Relaxed structures: Fm-3m NaCl(100) on Pm-3m ScF3(100)

2 cells of NaCl(100) on 2 of ScF3(100), with [010] along [011]; the film is strained by +2.7% and +2.7% in the plane and −0.9% along its normal. The learned potential PET-MAD placed the film on the substrate, for up to three pairs of terminations. DFT then relaxed up to 6 Å on each side of the interface, with the rest of the substrate held and the rest of the film rigid, and the same atoms of each slab alone.

The interface (14 Cl, 30 F, 14 Na and 10 Sc atoms), relaxed in r2SCAN+rVV10:
68
Lattice="4.0316 4.0316 0 -4.0316 4.0316 0 0 0 51.2" pbc="T T F"
F 0.011 0.033 6.506
Sc 4.031 4.031 8.336
F 0.006 2.064 8.438
F -1.969 4.018 8.438
F 1.966 4.043 8.419
F -0.019 5.997 8.412
Sc -0.001 4.03 8.636
F 4.026 4.034 10.531
F 0.004 4.041 10.559
Sc 0 0 12.552
F 0 2.016 12.552
F -2.016 4.032 12.552
Sc 0 4.032 12.552
F 2.016 4.032 12.552
F 0 6.047 12.552
F 0 0 14.568
F 0 4.032 14.568
Sc 0 0 16.583
F 0 2.016 16.583
F -2.016 4.032 16.583
Sc 0 4.032 16.583
F 2.016 4.032 16.583
F 0 6.047 16.583
F 0 0 18.599
F 0 4.032 18.599
Sc 0 0 20.615
F 0 2.016 20.615
F -2.016 4.032 20.615
Sc 0 4.032 20.615
F 2.016 4.032 20.615
F 0 6.047 20.615
F -0.148 3.974 22.612
F -3.881 4.072 22.635
F 2.007 4.04 24.223
Sc -0.011 4.017 24.629
Sc 3.966 4.01 24.616
F -0.075 6.043 24.606
F -0.002 1.982 24.806
F -2.062 3.987 24.85
F 0.61 4.104 26.446
Cl 3.421 3.908 27.156
Na 0.843 2.194 27.783
Na 0.871 5.754 27.948
Cl -1.43 3.89 28.356
Cl 0.89 1.958 30.825
Cl 0.883 5.851 30.844
Na -1.165 3.902 30.923
Na 2.982 3.908 30.898
Na 0.894 1.888 33.632
Cl -1.122 3.904 33.632
Cl 2.91 3.904 33.632
Na 0.894 5.92 33.632
Cl 0.894 1.888 36.384
Na -1.122 3.904 36.384
Na 2.91 3.904 36.384
Cl 0.894 5.92 36.384
Na 0.894 1.888 39.135
Cl -1.122 3.904 39.135
Cl 2.91 3.904 39.135
Na 0.894 5.92 39.135
Cl 0.894 1.886 41.876
Na -1.109 3.909 41.907
Na 2.922 3.909 41.907
Cl 0.894 5.918 41.876
Na 0.898 1.887 44.59
Na 0.898 5.918 44.59
Cl -1.119 3.9 44.691
Cl 2.912 3.9 44.691

The strained slab of Fm-3m NaCl(100) alone (14 Cl and 14 Na atoms), relaxed in r2SCAN+rVV10:
28
Lattice="4.0316 4.0316 0 -4.0316 4.0316 0 0 0 30.24" pbc="T T F"
Cl -1.103 3.886 6.817
Cl 2.929 3.888 6.812
Na 0.916 1.873 6.918
Na 0.92 5.902 6.908
Cl 0.912 1.872 9.628
Na -1.104 3.887 9.593
Na 2.927 3.889 9.59
Cl 0.912 5.904 9.625
Na 0.91 1.877 12.37
Cl -1.105 3.893 12.37
Cl 2.926 3.893 12.37
Na 0.91 5.909 12.37
Cl 0.91 1.877 15.122
Na -1.105 3.893 15.122
Na 2.926 3.893 15.122
Cl 0.91 5.909 15.122
Na 0.91 1.877 17.873
Cl -1.105 3.893 17.873
Cl 2.926 3.893 17.873
Na 0.91 5.909 17.873
Cl 0.91 1.875 20.614
Na -1.093 3.898 20.645
Na 2.938 3.898 20.645
Cl 0.91 5.907 20.614
Na 0.914 1.876 23.328
Na 0.914 5.907 23.328
Cl -1.103 3.889 23.428
Cl 2.928 3.89 23.428
